Relaxed structures from a DFT study of the gas-phase ligand exchange Rh(acac)3 + AlH3 → RhH(acac)2 + AlH2(acac); acac: acetylacetonate

They can include metastable forms and fragments. Learned potentials proposed many of the starting structures.

A free molecule (15 C, 21 H, 6 O and 1 Rh atoms, singlet), relaxed in ωB97X-D3(BJ):
43
pbc="F F F"
Rh -0.001 -0.001 0.001
C 3.242 2.512 1.14
H 3.781 3.311 0.614
H 2.798 2.912 2.064
H 3.952 1.722 1.432
C 2.151 1.897 0.295
O 1.488 0.99 0.887
C 1.963 2.352 -1.022
H 2.625 3.146 -1.367
C 1.003 1.885 -1.937
C 0.937 2.499 -3.316
H 1.048 1.703 -4.068
H -0.058 2.948 -3.457
H 1.709 3.263 -3.473
O 0.145 0.97 -1.736
C -2.766 2.549 1.997
H -3.227 2.507 2.992
H -2.198 3.486 1.892
H -3.553 2.555 1.228
C -1.842 1.382 1.737
O -1.263 1.421 0.608
C -1.703 0.385 2.72
H -2.277 0.516 3.637
C -0.897 -0.764 2.634
C -0.864 -1.73 3.795
H -1.533 -1.429 4.612
H -1.147 -2.731 3.436
H 0.168 -1.796 4.172
O -0.159 -1.102 1.658
C -2.763 -2.62 -1.906
H -2.636 -3.57 -2.44
H -3.237 -1.885 -2.574
H -3.438 -2.766 -1.049
C -1.453 -2.054 -1.41
O -1.571 -0.973 -0.756
C -0.258 -2.736 -1.699
H -0.344 -3.658 -2.273
C 1.039 -2.345 -1.319
C 2.214 -3.209 -1.711
H 2.938 -2.598 -2.271
H 2.718 -3.558 -0.796
H 1.917 -4.075 -2.317
O 1.355 -1.31 -0.655

A free molecule (10 C, 15 H, 4 O and 1 Rh atoms, singlet), relaxed in ωB97X-D3(BJ):
30
pbc="F F F"
Rh 0 -0.049 0.081
C 1.638 -3.4 -2.003
H 2.251 -3.811 -1.186
H 2.311 -2.829 -2.661
H 1.184 -4.224 -2.569
C 0.608 -2.461 -1.421
O 1.097 -1.504 -0.742
C -0.758 -2.706 -1.651
H -1.01 -3.573 -2.262
C -1.828 -1.961 -1.123
C -3.246 -2.396 -1.407
H -3.775 -1.577 -1.918
H -3.764 -2.574 -0.453
H -3.292 -3.303 -2.024
O -1.735 -0.923 -0.395
C 3.246 2.35 1.484
H 3.292 3.317 2.002
H 3.78 2.422 0.524
H 3.759 1.585 2.086
C 1.827 1.9 1.223
O 1.734 0.774 0.64
C 0.758 2.715 1.636
H 1.011 3.658 2.122
C -0.608 2.401 1.52
C -1.638 3.355 2.078
H -2.258 2.823 2.816
H -1.185 4.237 2.548
H -2.306 3.676 1.263
O -1.098 1.356 0.985
H 0.002 0.722 -1.192

The products' complex (1 Al, 15 C, 24 H, 6 O and 1 Rh atoms, singlet), relaxed in ωB97X-D3(BJ):
47
pbc="F F F"
Rh 0.987 0.724 -0.889
C 3.005 -2.299 1.366
H 3.869 -2.538 0.725
H 2.239 -3.065 1.177
H 3.323 -2.337 2.417
C 2.469 -0.942 0.973
O 1.9 -0.909 -0.163
C 2.656 0.147 1.842
H 3.156 -0.055 2.79
C 2.347 1.493 1.556
C 2.719 2.564 2.553
H 3.373 3.3 2.062
H 3.226 2.159 3.439
H 1.806 3.097 2.861
O 1.775 1.925 0.509
C -1.229 -1.251 -3.945
H -1.849 -1.887 -3.292
H -0.404 -1.868 -4.331
H -1.847 -0.889 -4.777
C -0.673 -0.126 -3.108
O 0.249 -0.481 -2.297
C -1.192 1.166 -3.254
H -1.987 1.301 -3.987
C -0.778 2.31 -2.543
C -1.453 3.629 -2.817
H -0.714 4.441 -2.777
H -1.977 3.639 -3.781
H -2.188 3.801 -2.013
O 0.124 2.351 -1.648
C -0.716 -3.096 -0.489
H -1.498 -3.604 -1.07
H 0.005 -2.644 -1.19
H -0.19 -3.814 0.153
C -1.314 -1.969 0.297
O -2.208 -1.277 -0.305
C -0.85 -1.686 1.595
H -0.09 -2.336 2.024
C -1.23 -0.545 2.312
C -0.589 -0.216 3.63
H -1.374 -0.077 4.389
H 0.119 -0.989 3.954
H -0.054 0.74 3.524
O -2.102 0.301 1.9
Al -3.126 0.158 0.387
H -2.93 1.447 -0.519
H -0.198 0.531 -0.022
H -4.591 -0.325 0.782

The reactants' complex (1 Al, 15 C, 24 H, 6 O and 1 Rh atoms, singlet), relaxed in ωB97X-D3(BJ):
47
pbc="F F F"
Rh -0.41 -0.014 0.094
C 0.644 2.273 -3.342
H 1.434 3.012 -3.529
H 0.758 1.428 -4.037
H -0.339 2.729 -3.537
C 0.667 1.752 -1.926
O -0.208 0.857 -1.69
C 1.604 2.262 -1.016
H 2.302 3.011 -1.39
C 1.739 1.889 0.333
C 2.836 2.489 1.171
H 2.431 2.786 2.149
H 3.586 1.701 1.343
H 3.316 3.346 0.681
O 1.019 1.044 0.957
C -2.961 2.791 1.956
H -3.302 2.909 2.992
H -2.384 3.678 1.653
H -3.833 2.722 1.288
C -2.105 1.562 1.771
O -1.689 1.406 0.573
C -1.85 0.724 2.864
H -2.268 1.023 3.825
C -1.155 -0.502 2.821
C -1.013 -1.33 4.072
H -1.529 -0.884 4.932
H -1.407 -2.339 3.884
H 0.061 -1.433 4.29
O -0.618 -1.015 1.794
C -2.969 -2.552 -2.194
H -2.87 -2.687 -3.281
H -3.851 -1.942 -1.964
H -3.097 -3.549 -1.742
C -1.733 -1.914 -1.612
O -1.924 -1.08 -0.694
C -0.464 -2.317 -2.132
H -0.489 -2.936 -3.028
C 0.782 -2.086 -1.586
C 2.006 -2.633 -2.256
H 2.747 -1.826 -2.364
H 2.466 -3.397 -1.612
H 1.768 -3.062 -3.237
O 0.99 -1.409 -0.477
Al 2.596 -1.58 0.667
H 2.918 -3.145 0.48
H 3.601 -0.583 -0.101
H 2.2 -1.179 2.156
